Relaxed crystal structures

LiCa2OsO6 (P21/c), relaxed in r2SCAN:
{"group": "P2_1/n", "cell": {"a": 5.351, "b": 5.588, "c": 7.603, "beta": 90.91}, "sites": [["Ca", "4e", 0.5153, 0.0656, 0.745], ["Li", "2a", 0, 0, 0], ["Os", "2d", 0, 0, 0.5], ["O", "4e", 0.908, 0.0268, 0.26], ["O", "4e", 0.2103, 0.685, 0.0443], ["O", "4e", 0.3243, 0.2207, 0.0494]]}

Ca2CrOsO6 (P21/m), relaxed in r2SCAN:
{"group": "P2_1/m", "cell": {"a": 5.467, "b": 7.624, "c": 5.344, "beta": 90.03}, "sites": [["Ca", "2e", 0.9575, 0.25, 0.4953], ["Ca", "2e", 0.4408, 0.25, 0.0137], ["Cr", "2a", 0, 0, 0], ["Os", "2d", 0.5, 0, 0.5], ["O", "2e", 0.0237, 0.25, 0.9172], ["O", "2e", 0.5215, 0.25, 0.5882], ["O", "4f", 0.7038, 0.0428, 0.2055], ["O", "4f", 0.2081, 0.0426, 0.2985]]}

Ca2MnOsO6 (P21/c), relaxed in r2SCAN:
{"group": "P2_1/c", "cell": {"a": 7.648, "b": 5.359, "c": 5.45, "beta": 89.89}, "sites": [["Ca", "4e", 0.2279, 0.4892, 0.9547], ["Mn", "2a", 0, 0, 0], ["Os", "2b", 0.5, 0, 0], ["O", "4e", 0.2535, 0.9147, 0.0216], ["O", "4e", 0.037, 0.2841, 0.2168], ["O", "4e", 0.4488, 0.3036, 0.1987]]}

Tl2OsSbO6 (Imm2), relaxed in r2SCAN:
{"group": "Imm2", "cell": {"a": 7.409, "b": 7.457, "c": 10.482}, "sites": [["Tl", "4c", 0.2102, 0, 0], ["Tl", "4d", 0, 0.2881, 0.2491], ["Os", "4c", 0.2514, 0, 0.469], ["Sb", "4d", 0, 0.2488, 0.7186], ["O", "2a", 0, 0, 0.4105], ["O", "2a", 0, 0, 0.7838], ["O", "2b", 0, 0.5, 0.0245], ["O", "2b", 0, 0.5, 0.6494], ["O", "8e", 0.1927, 0.3097, 0.8448], ["O", "8e", 0.1948, 0.1896, 0.5939]]}

K2OsSbO6 (Imma), relaxed in r2SCAN:
{"group": "Imma", "cell": {"a": 7.367, "b": 7.378, "c": 10.48}, "sites": [["K", "4b", 0, 0, 0.5], ["K", "4d", 0.25, 0.25, 0.75], ["Os", "4a", 0, 0, 0], ["Sb", "4c", 0.25, 0.25, 0.25], ["O", "4e", 0, 0.25, 0.9426], ["O", "4e", 0, 0.25, 0.3212], ["O", "16j", 0.1921, 0.0538, 0.1257]]}

LiRh2OsO6 (Pmn21), relaxed in r2SCAN:
{"group": "Pmn2_1", "cell": {"a": 8.52, "b": 4.702, "c": 5.253}, "sites": [["Li", "2a", 0, 0.3176, 0.37], ["Rh", "4b", 0.1862, 0.7526, 0.4972], ["Os", "2a", 0, 0.7535, 0.9902], ["O", "2a", 0, 0.9463, 0.3261], ["O", "2a", 0, 0.5408, 0.6604], ["O", "4b", 0.1619, 0.971, 0.8319], ["O", "4b", 0.1562, 0.5147, 0.167]]}

LiNi2OsO6 (Pmn21), relaxed in r2SCAN:
{"group": "Pmn2_1", "cell": {"a": 8.249, "b": 4.757, "c": 5.092}, "sites": [["Li", "2a", 0, 0.3084, 0.37], ["Ni", "4b", 0.191, 0.7519, 0.4907], ["Os", "2a", 0, 0.747, 0.9841], ["O", "2a", 0, 0.9359, 0.3219], ["O", "2a", 0, 0.5438, 0.6601], ["O", "4b", 0.163, 0.9689, 0.8405], ["O", "4b", 0.158, 0.5091, 0.1509]]}

Ca2MnOsO6 (P21/m), relaxed in r2SCAN:
{"group": "P2_1/m", "cell": {"a": 5.608, "b": 7.482, "c": 5.393, "beta": 92.66}, "sites": [["Ca", "2e", 0.9486, 0.25, 0.4864], ["Ca", "2e", 0.4335, 0.25, 0.013], ["Mn", "2a", 0, 0, 0], ["Os", "2d", 0.5, 0, 0.5], ["O", "2e", 0.0174, 0.25, 0.9167], ["O", "2e", 0.5262, 0.25, 0.5968], ["O", "4f", 0.6909, 0.046, 0.2128], ["O", "4f", 0.204, 0.0468, 0.3]]}

Cd2MnOsO6 (P21/m), relaxed in r2SCAN:
{"group": "P2_1/m", "cell": {"a": 5.578, "b": 7.483, "c": 5.408, "beta": 94.74}, "sites": [["Cd", "2e", 0.958, 0.25, 0.4846], ["Cd", "2e", 0.4357, 0.25, 0.0089], ["Mn", "2a", 0, 0, 0], ["Os", "2d", 0.5, 0, 0.5], ["O", "2e", 0.0287, 0.25, 0.8985], ["O", "2e", 0.5179, 0.25, 0.6093], ["O", "4f", 0.6839, 0.0573, 0.2187], ["O", "4f", 0.1969, 0.0495, 0.3002]]}

CaPb2OsO6 (P21/c), relaxed in r2SCAN:
{"group": "P2_1/n", "cell": {"a": 5.778, "b": 5.852, "c": 8.216, "beta": 90.16}, "sites": [["Pb", "4e", 0.5074, 0.0363, 0.7499], ["Ca", "2a", 0, 0, 0], ["Os", "2d", 0, 0, 0.5], ["O", "4e", 0.91, 0.027, 0.274], ["O", "4e", 0.2328, 0.6858, 0.0447], ["O", "4e", 0.322, 0.2292, 0.0472]]}
